Relaxed structures from a DFT study of one Fe atom on free-standing pristine monolayer 1T-HfSe2

They can include metastable forms and reference structures, such as a clean host or a free molecule. Learned potentials proposed many of the starting structures, and made any amorphous part.

A slab (FeHf16Se32), relaxed in r2SCAN+rVV10:
49
Lattice="15.019 0 0 -7.5095 13.0068 0 0 0 17" pbc="T T F"
Se 4.701 2.717 6.714
Se 8.436 2.716 6.713
Se 6.57 5.951 6.713
Se 6.57 12.465 6.71
Se 0.907 2.705 6.775
Se 12.232 2.707 6.776
Se -0.939 5.966 6.781
Se 2.801 5.969 6.763
Se 10.338 5.97 6.763
Se -2.815 9.212 6.781
Se 0.935 9.214 6.78
Se 4.681 9.242 6.774
Se 8.457 9.244 6.776
Se -4.713 12.443 6.775
Se -0.941 12.45 6.763
Se 2.835 12.443 6.774
Hf 2.84 1.644 8.225
Hf 10.292 1.64 8.222
Hf 6.567 8.095 8.223
Hf 6.569 1.614 8.303
Hf 0.931 4.876 8.329
Hf 4.676 4.884 8.303
Hf 8.459 4.888 8.303
Hf 12.202 4.868 8.329
Hf -4.7 8.14 8.329
Hf -0.945 8.129 8.348
Hf 2.82 8.141 8.328
Hf -2.828 11.386 8.329
Hf 0.942 11.379 8.328
Hf 14.08 1.568 8.365
Hf 4.745 11.415 8.365
Hf 8.392 11.413 8.366
Se 6.569 3.794 9.839
Se 4.692 0.565 9.852
Se 8.448 0.567 9.85
Se -0.94 3.779 9.892
Se 2.835 3.783 9.852
Se 10.305 3.784 9.851
Se -2.824 7.044 9.888
Se 0.944 7.042 9.887
Se 4.713 7.037 9.851
Se 8.426 7.035 9.851
Se -4.708 10.305 9.892
Se -0.939 10.306 9.888
Se 2.827 10.305 9.891
Se 1.062 0.615 9.96
Se 12.076 0.614 9.959
Se 6.569 10.156 9.959
Fe 6.57 12.467 10.29

A slab (FeHf16Se32), relaxed in r2SCAN+rVV10:
49
Lattice="15.019 0 0 -7.5095 13.0068 0 0 0 17" pbc="T T F"
Se 0.992 2.743 6.569
Se 4.715 2.73 6.614
Se 8.421 2.728 6.613
Se 12.145 2.743 6.569
Se -0.94 5.954 6.622
Se 2.843 5.974 6.614
Se 6.57 5.963 6.637
Se 10.295 5.973 6.613
Se -2.826 9.209 6.605
Se 0.944 9.21 6.605
Se 4.695 9.184 6.614
Se 8.441 9.184 6.613
Se 6.569 12.402 6.569
Se -4.703 12.471 6.622
Se -0.941 12.474 6.605
Se 2.823 12.471 6.623
Hf -0.94 1.627 7.965
Hf 2.849 1.651 8.138
Hf 10.288 1.653 8.138
Hf 0.975 4.898 8.138
Hf 12.157 4.896 8.137
Hf 4.696 11.339 8.139
Hf 8.44 11.335 8.138
Hf 6.572 1.619 8.189
Hf 4.697 4.882 8.206
Hf 8.434 4.886 8.206
Hf -4.685 8.137 8.187
Hf -0.94 8.135 8.159
Hf 2.808 8.136 8.189
Hf 6.568 8.117 8.206
Hf -2.814 11.382 8.159
Hf 0.932 11.379 8.159
Se 1.016 0.497 9.747
Se 4.69 0.537 9.725
Se 8.448 0.539 9.725
Se 12.124 0.499 9.747
Se 2.8 3.787 9.729
Se 10.34 3.787 9.728
Se -0.94 3.885 9.747
Se -2.814 7.048 9.725
Se 0.931 7.048 9.725
Se -4.692 10.301 9.725
Se -0.94 10.299 9.718
Se 2.811 10.302 9.725
Se 6.57 10.316 9.728
Se 6.569 3.791 9.756
Se 4.689 7.049 9.756
Se 8.448 7.047 9.756
Fe -0.938 1.628 10.431

A slab (FeHf16Se32), relaxed in r2SCAN+rVV10:
49
Lattice="15.019 0 0 -7.5095 13.0068 0 0 0 17" pbc="T T F"
Se 0.937 2.666 6.71
Se 6.578 5.923 6.712
Se 10.314 5.923 6.711
Se 8.447 9.159 6.712
Se 4.672 2.643 6.776
Se 12.222 2.642 6.775
Se 8.447 2.651 6.762
Se -0.91 5.912 6.775
Se 2.784 5.912 6.775
Se -2.804 9.178 6.762
Se 0.937 9.172 6.78
Se 4.679 9.178 6.762
Se -4.685 12.45 6.775
Se -0.938 12.419 6.78
Se 2.811 12.419 6.78
Se 6.559 12.45 6.775
Hf 4.721 4.854 8.223
Hf 12.171 4.854 8.222
Hf 8.446 11.306 8.224
Hf 6.558 1.585 8.327
Hf 10.332 1.585 8.327
Hf 8.446 4.821 8.302
Hf -0.937 8.078 8.326
Hf 2.807 8.078 8.327
Hf 6.555 8.096 8.301
Hf 10.335 8.096 8.302
Hf -2.821 11.346 8.328
Hf 0.936 11.341 8.348
Hf 4.694 11.346 8.328
Hf -0.888 1.612 8.366
Hf 2.76 1.613 8.366
Hf 0.937 4.771 8.367
Se 10.324 3.773 9.85
Se -2.838 6.989 9.849
Se 4.712 6.99 9.85
Se 8.447 7.002 9.836
Se 4.679 0.506 9.891
Se 8.447 0.506 9.886
Se 12.214 0.506 9.891
Se 6.569 3.773 9.85
Se 0.937 6.988 9.891
Se -4.714 10.241 9.851
Se -0.947 10.249 9.887
Se 2.821 10.249 9.887
Se 6.588 10.242 9.851
Se 0.937 0.354 9.961
Se -1.064 3.822 9.959
Se 2.938 3.822 9.96
Fe 0.937 2.665 10.29

A slab (FeHf16Se32), relaxed in r2SCAN+rVV10:
49
Lattice="15.019 0 0 -7.5095 13.0068 0 0 0 17" pbc="T T F"
Se 0.937 2.731 6.919
Se 4.696 2.716 6.871
Se 8.44 2.712 6.871
Se 12.203 2.733 6.922
Se -0.938 5.961 6.921
Se 2.806 5.967 6.891
Se 6.571 5.957 6.871
Se 10.332 5.966 6.889
Se -2.819 9.213 6.92
Se 0.938 9.217 6.921
Se 4.672 9.205 6.923
Se 8.464 9.205 6.919
Se -4.675 12.454 6.922
Se -0.94 12.456 6.89
Se 2.798 12.456 6.919
Se 6.57 12.465 7.202
Hf 2.853 1.652 8.432
Hf 10.279 1.65 8.431
Hf -0.943 8.13 8.449
Hf 6.568 8.081 8.433
Hf 6.57 1.633 8.453
Hf -0.933 1.8 8.499
Hf 0.953 4.918 8.481
Hf 4.693 4.873 8.453
Hf 8.44 4.88 8.453
Hf 12.182 4.906 8.48
Hf -4.673 8.1 8.479
Hf 2.799 8.105 8.481
Hf -6.43 11.289 8.501
Hf 4.537 11.306 8.501
Hf -2.788 11.385 8.48
Hf 0.893 11.377 8.481
Fe 6.568 12.467 9.905
Se 4.702 0.555 10.011
Se 8.434 0.559 10.011
Se 2.835 3.799 10.012
Se 6.569 3.794 10.018
Se 10.308 3.798 10.011
Se 4.698 7.031 10.011
Se 8.441 7.028 10.011
Se -2.808 7.054 10.041
Se 0.926 7.05 10.042
Se -0.938 10.286 10.042
Se 1.076 0.628 10.128
Se 12.057 0.619 10.129
Se -0.942 3.854 10.1
Se 6.578 10.137 10.129
Se -4.64 10.267 10.1
Se 2.762 10.266 10.101

A slab (FeHf16Se32), relaxed in r2SCAN+rVV10:
49
Lattice="15.019 0 0 -7.5095 13.0068 0 0 0 17" pbc="T T F"
Fe -6.571 11.382 6.569
Se -0.942 5.961 7.245
Se 2.817 5.96 7.246
Se 0.938 9.218 7.245
Se 0.937 2.693 7.273
Se 4.696 2.708 7.276
Se 8.446 2.71 7.283
Se 12.198 2.708 7.276
Se 6.574 5.96 7.276
Se 10.319 5.96 7.276
Se 8.446 9.124 7.252
Se -2.832 9.222 7.273
Se 4.706 9.222 7.273
Se -4.616 12.511 7.252
Se -0.941 12.471 7.276
Se 2.816 12.471 7.277
Se 6.491 12.51 7.253
Hf 6.574 1.631 8.844
Hf 10.317 1.627 8.841
Hf 0.936 4.894 8.797
Hf 4.696 4.872 8.813
Hf 8.446 4.876 8.844
Hf 12.191 4.872 8.814
Hf -0.934 8.124 8.795
Hf 2.806 8.127 8.796
Hf 0.936 11.388 8.814
Hf -0.936 1.673 8.862
Hf 2.808 1.672 8.861
Hf -4.654 8.113 8.861
Hf 6.526 8.109 8.862
Hf -2.78 11.36 8.862
Hf 4.657 11.359 8.864
Hf -6.572 11.382 9.038
Se 4.684 0.538 10.379
Se 8.448 0.535 10.397
Se 12.208 0.538 10.379
Se 0.937 0.607 10.431
Se -0.937 3.824 10.389
Se 2.811 3.824 10.389
Se 6.562 3.799 10.397
Se 10.332 3.799 10.397
Se -2.79 7.036 10.388
Se 0.937 7.045 10.365
Se 4.664 7.035 10.389
Se 8.447 7.055 10.379
Se -4.64 10.266 10.43
Se -0.916 10.28 10.388
Se 2.791 10.279 10.389
Se 6.515 10.266 10.431
